Relaxed structures from a DFT study of these cases:
- C in place of one Pd atom in the top plane of the Pd(100) surface
- C in place of one Pd atom 1.9 Å below the Pd(100) surface
- C in place of one Pd atom 3.9 Å below the Pd(100) surface

They can include metastable forms, forms that only their symmetry keeps from distorting, and reference structures, such as a clean host or a free molecule. Many lattices were held, and may come from another functional. Learned potentials proposed many of the starting structures, and made any amorphous part.

A slab (1 C and 47 Pd atoms), relaxed in rev-vdW-DF2 with the first 16 atoms held:
48
Lattice="7.8173 0 0 0 7.8173 0 0 0 23.3" pbc="T T F"
Pd 0 0 5.5
Pd 3.909 0 5.5
Pd 1.954 1.954 5.5
Pd 5.863 1.954 5.5
Pd 0 3.909 5.5
Pd 3.909 3.909 5.5
Pd 1.954 5.863 5.5
Pd 5.863 5.863 5.5
Pd 1.954 0 7.454
Pd 5.863 0 7.454
Pd 0 1.954 7.454
Pd 3.909 1.954 7.454
Pd 1.954 3.909 7.454
Pd 5.863 3.909 7.454
Pd 0 5.863 7.454
Pd 3.909 5.863 7.454
Pd 3.918 0 9.398
Pd 7.808 0 9.398
Pd 1.955 1.963 9.398
Pd 5.863 1.957 9.409
Pd 3.91 3.909 9.409
Pd 7.816 3.909 9.409
Pd 1.955 5.855 9.398
Pd 5.863 5.861 9.409
Pd 1.955 0.001 11.314
Pd 5.863 0 11.373
Pd 3.917 1.963 11.378
Pd 7.81 1.963 11.377
Pd 1.955 3.909 11.373
Pd 5.863 3.909 11.384
Pd 3.917 5.855 11.377
Pd 7.81 5.855 11.377
C 1.956 0.001 13.282
Pd 5.864 1.94 13.325
Pd 0.015 3.909 13.326
Pd 3.895 3.909 13.326
Pd 5.864 5.878 13.325
Pd 3.923 0.001 13.462
Pd 7.806 0.001 13.461
Pd 1.956 1.968 13.461
Pd 1.956 5.852 13.461
Pd 4.001 2.045 15.323
Pd 7.728 2.045 15.322
Pd 5.864 3.909 15.27
Pd 4 5.774 15.322
Pd 7.728 5.774 15.321
Pd 5.865 0.001 15.359
Pd 1.956 3.909 15.359

A slab (1 C and 47 Pd atoms), relaxed in rev-vdW-DF2 with the first 16 atoms held:
48
Lattice="7.8173 0 0 0 7.8173 0 0 0 23.3" pbc="T T F"
Pd 0 0 5.5
Pd 3.909 0 5.5
Pd 1.954 1.954 5.5
Pd 5.863 1.954 5.5
Pd 0 3.909 5.5
Pd 3.909 3.909 5.5
Pd 1.954 5.863 5.5
Pd 5.863 5.863 5.5
Pd 1.954 0 7.454
Pd 5.863 0 7.454
Pd 0 1.954 7.454
Pd 3.909 1.954 7.454
Pd 1.954 3.909 7.454
Pd 5.863 3.909 7.454
Pd 0 5.863 7.454
Pd 3.909 5.863 7.454
Pd 0.001 0.001 9.402
Pd 3.908 0.001 9.402
Pd 1.955 1.957 9.398
Pd 5.863 1.954 9.399
Pd 0.001 3.908 9.407
Pd 3.908 3.908 9.407
Pd 1.954 5.862 9.397
Pd 5.863 5.863 9.41
Pd 5.863 0.017 11.347
Pd 1.955 0.004 11.36
Pd 0.011 1.953 11.367
Pd 3.898 1.953 11.366
Pd 1.954 3.911 11.367
Pd 5.863 3.894 11.353
Pd 0.014 5.868 11.357
Pd 3.895 5.868 11.357
Pd 5.863 1.951 13.345
Pd 0.001 3.917 13.309
Pd 3.908 3.918 13.309
Pd 5.863 5.871 13.256
Pd 0.007 7.815 13.329
Pd 3.902 7.815 13.329
Pd 1.955 1.922 13.352
Pd 1.954 5.915 13.356
Pd 5.863 3.916 15.249
Pd 3.986 5.87 15.223
Pd 7.74 5.869 15.223
Pd 0.024 1.934 15.339
Pd 3.887 1.935 15.338
C 1.956 2.166 15.307
Pd 5.863 7.815 15.252
Pd 1.954 4.08 15.369

A slab (1 C and 47 Pd atoms), relaxed in rev-vdW-DF2 with the first 16 atoms held:
48
Lattice="7.8173 0 0 0 7.8173 0 0 0 23.3" pbc="T T F"
Pd 0 0 5.5
Pd 3.909 0 5.5
Pd 1.954 1.954 5.5
Pd 5.863 1.954 5.5
Pd 0 3.909 5.5
Pd 3.909 3.909 5.5
Pd 1.954 5.863 5.5
Pd 5.863 5.863 5.5
Pd 1.954 0 7.454
Pd 5.863 0 7.454
Pd 0 1.954 7.454
Pd 3.909 1.954 7.454
Pd 1.954 3.909 7.454
Pd 5.863 3.909 7.454
Pd 0 5.863 7.454
Pd 3.909 5.863 7.454
Pd 1.953 1.954 9.407
Pd 5.865 1.955 9.402
Pd -0.001 3.913 9.399
Pd 3.909 3.911 9.402
Pd 1.949 5.863 9.402
Pd 5.867 5.862 9.399
Pd 0 7.813 9.402
Pd 3.908 7.816 9.407
Pd 3.926 1.972 11.35
Pd 7.803 1.969 11.353
Pd 1.942 3.922 11.361
Pd 5.875 3.921 11.38
Pd 3.923 5.848 11.353
Pd 7.799 5.846 11.385
Pd 1.938 7.801 11.37
Pd 5.876 7.805 11.361
Pd 1.941 2 13.346
Pd 5.875 1.958 13.307
Pd 3.913 3.92 13.307
Pd 3.954 7.804 13.347
Pd 7.814 3.936 13.385
Pd 1.928 5.801 13.438
Pd 5.888 5.86 13.385
Pd 7.755 7.79 13.439
C 1.933 7.796 13.45
Pd 5.806 0.054 15.32
Pd 3.963 2.009 15.301
Pd 7.769 1.999 15.322
Pd 2.008 3.852 15.318
Pd 5.844 3.891 15.254
Pd 3.952 5.815 15.323
Pd 2.029 0.077 15.435

A slab (1 C and 47 Pd atoms), relaxed in rev-vdW-DF2 with the first 16 atoms held:
48
Lattice="7.8173 0 0 0 7.8173 0 0 0 23.3" pbc="T T F"
Pd 0 0 5.5
Pd 3.909 0 5.5
Pd 1.954 1.954 5.5
Pd 5.863 1.954 5.5
Pd 0 3.909 5.5
Pd 3.909 3.909 5.5
Pd 1.954 5.863 5.5
Pd 5.863 5.863 5.5
Pd 1.954 0 7.454
Pd 5.863 0 7.454
Pd 0 1.954 7.454
Pd 3.909 1.954 7.454
Pd 1.954 3.909 7.454
Pd 5.863 3.909 7.454
Pd 0 5.863 7.454
Pd 3.909 5.863 7.454
Pd 0 0 9.385
Pd 3.909 0 9.399
Pd 1.949 1.949 9.407
Pd 5.868 1.949 9.407
Pd 0 3.908 9.399
Pd 3.909 3.908 9.414
Pd 1.949 5.868 9.407
Pd 5.868 5.868 9.407
Pd 3.909 1.931 11.341
Pd 1.932 3.908 11.341
Pd 5.885 3.908 11.341
Pd 3.909 5.885 11.341
Pd 1.908 0 11.375
Pd 5.909 0 11.375
Pd 0 1.908 11.375
Pd 0 5.909 11.375
Pd 3.909 0 13.287
Pd 1.944 1.943 13.266
Pd 5.874 1.943 13.266
Pd 0 3.908 13.287
Pd 3.909 3.908 13.252
Pd 1.944 5.873 13.266
Pd 5.874 5.873 13.266
Pd 1.943 0 15.22
Pd 5.875 0 15.22
Pd 0 1.942 15.221
Pd 3.909 1.956 15.194
Pd 1.956 3.908 15.194
Pd 5.861 3.908 15.194
Pd 0 5.875 15.22
Pd 3.909 5.861 15.194
C 0 0 15.496

A slab (1 C and 47 Pd atoms), relaxed in rev-vdW-DF2 with the first 16 atoms held:
48
Lattice="7.8173 0 0 0 7.8173 0 0 0 23.3" pbc="T T F"
Pd 0 0 5.5
Pd 3.909 0 5.5
Pd 1.954 1.954 5.5
Pd 5.863 1.954 5.5
Pd 0 3.909 5.5
Pd 3.909 3.909 5.5
Pd 1.954 5.863 5.5
Pd 5.863 5.863 5.5
Pd 1.954 0 7.454
Pd 5.863 0 7.454
Pd 0 1.954 7.454
Pd 3.909 1.954 7.454
Pd 1.954 3.909 7.454
Pd 5.863 3.909 7.454
Pd 0 5.863 7.454
Pd 3.909 5.863 7.454
Pd 0.041 0 9.413
Pd 3.867 0 9.413
Pd 1.954 1.914 9.412
Pd 5.863 1.944 9.395
Pd 0.009 3.909 9.395
Pd 3.899 3.909 9.396
Pd 1.954 5.903 9.412
Pd 5.863 5.873 9.395
Pd 5.863 0 11.312
Pd 0.023 1.931 11.32
Pd 3.886 1.931 11.321
Pd 1.954 3.909 11.312
Pd 5.863 3.909 11.332
Pd 0.022 5.886 11.32
Pd 3.886 5.886 11.32
Pd 3.912 0 13.281
Pd 7.813 0 13.281
Pd 5.863 1.944 13.257
Pd 1.954 1.959 13.281
Pd 0.011 3.909 13.257
Pd 3.897 3.909 13.257
Pd 1.954 5.86 13.281
Pd 5.863 5.874 13.257
C 1.954 0 13.549
Pd 5.862 0 15.242
Pd 3.944 1.99 15.239
Pd 7.781 1.99 15.24
Pd 1.954 3.909 15.242
Pd 5.862 3.91 15.187
Pd 3.944 5.828 15.239
Pd 7.781 5.828 15.24
Pd 1.954 0.001 15.488

A slab (1 C and 47 Pd atoms), relaxed in rev-vdW-DF2 with the first 16 atoms held:
48
Lattice="7.8173 0 0 0 7.8173 0 0 0 23.3" pbc="T T F"
Pd 0 0 5.5
Pd 3.909 0 5.5
Pd 1.954 1.954 5.5
Pd 5.863 1.954 5.5
Pd 0 3.909 5.5
Pd 3.909 3.909 5.5
Pd 1.954 5.863 5.5
Pd 5.863 5.863 5.5
Pd 1.954 0 7.454
Pd 5.863 0 7.454
Pd 0 1.954 7.454
Pd 3.909 1.954 7.454
Pd 1.954 3.909 7.454
Pd 5.863 3.909 7.454
Pd 0 5.863 7.454
Pd 3.909 5.863 7.454
C 1.955 0 9.408
Pd 5.863 1.958 9.432
Pd 3.912 3.909 9.431
Pd 7.814 3.909 9.431
Pd 5.863 5.86 9.432
Pd 3.934 0 9.505
Pd 7.792 0 9.505
Pd 1.954 1.98 9.505
Pd 1.955 5.838 9.506
Pd 5.863 0 11.433
Pd 3.911 1.957 11.423
Pd 7.815 1.957 11.423
Pd 1.954 3.909 11.433
Pd 5.863 3.909 11.398
Pd 3.912 5.86 11.423
Pd 7.814 5.861 11.424
Pd 0.049 0.001 13.31
Pd 3.859 0.001 13.31
Pd 1.955 1.906 13.31
Pd 5.863 1.942 13.347
Pd 0.014 3.909 13.347
Pd 3.896 3.909 13.347
Pd 1.954 5.913 13.309
Pd 5.863 5.877 13.348
Pd 1.954 0.001 15.288
Pd 5.863 0.001 15.268
Pd 0.011 1.944 15.252
Pd 3.898 1.944 15.252
Pd 1.954 3.91 15.268
Pd 5.863 3.909 15.256
Pd 0.011 5.874 15.252
Pd 3.898 5.874 15.252
